Relaxed structures from a DFT study of a free-standing 1.24 nm diameter [100] nanowire of TaAs (I41md); 24 atoms per repeat

They can include metastable forms, forms that only their symmetry keeps from distorting, and reference structures, such as a clean host or a free molecule. Many lattices were held, and may come from another functional.

A wire (12 As and 12 Ta atoms), relaxed in PBEsol:
24
Lattice="3.4446 0 0 0 23.2 0 0 -11.6 20.0918" pbc="T F F"
Ta 3.44 6.879 5.712
Ta 3.439 2.981 5.839
As 1.719 8.758 5.84
As 1.718 4.938 5.924
As 1.722 1.07 6.021
Ta 0.004 5.002 7.995
Ta 0.001 8.291 7.972
Ta 0.033 1.571 8.1
As 1.728 10.152 8.631
As 1.735 3.332 9.026
As 1.803 -0.292 9.086
As 1.722 6.69 9.116
Ta 1.696 1.547 10.733
Ta 1.694 11.239 10.818
Ta 1.719 8.584 11.031
Ta 1.707 4.951 11.091
As 3.434 6.762 11.893
As 3.421 2.991 11.985
As 3.416 10.745 12.506
Ta 1.703 3.865 13.674
Ta 1.707 6.609 13.834
Ta 1.698 9.38 13.775
As 3.424 4.99 15.214
As 3.423 8.163 15.284

A wire (12 As and 12 Ta atoms), relaxed in PBEsol:
24
Lattice="3.4446 0 0 0 23.2 0 0 -11.6 20.0918" pbc="T F F"
Ta 0 6.881 5.712
Ta 0 2.984 5.839
As 1.722 8.76 5.839
As 1.722 4.94 5.927
As 1.722 1.074 6.018
Ta 0 5.003 7.997
Ta 0 8.292 7.973
Ta 0 1.572 8.099
As 1.722 10.153 8.628
As 1.722 3.332 9.026
As 1.722 -0.29 9.076
As 1.722 6.691 9.118
Ta 1.722 1.544 10.731
Ta 1.722 11.238 10.816
Ta 1.722 8.583 11.034
Ta 1.722 4.951 11.093
As 0 6.761 11.897
As 0 2.99 11.985
As 0 10.74 12.504
Ta 1.722 3.863 13.673
Ta 1.722 6.607 13.838
Ta 1.722 9.381 13.778
As 0 4.986 15.215
As 0 8.163 15.287

A wire (12 As and 12 Ta atoms, net moment 0.1 μB), relaxed in r2SCAN:
24
Lattice="3.4446 0 0 0 23.2 0 0 -11.6 20.0918" pbc="T F F"
Ta 0 2.891 5.731
Ta 0 6.883 5.721
As 1.722 4.888 5.815
As 1.722 0.986 5.881
As 1.722 8.76 5.899
Ta 0 4.912 7.911
Ta 0 1.461 7.989
Ta 0 8.276 8.04
As 1.723 10.051 8.938
As 1.722 3.219 8.957
As 1.722 6.552 9.041
As 1.722 -0.35 9.054
Ta 1.722 1.471 10.703
Ta 1.722 8.302 10.978
Ta 1.722 4.844 11.051
Ta 1.722 11.112 11.243
As 0 6.628 11.923
As 0 2.935 12.01
As 3.444 11.779 13
Ta 1.722 9.698 13.446
Ta 1.722 3.876 13.704
Ta 1.722 6.632 13.88
As 0 8.393 14.924
As 0 4.999 15.26
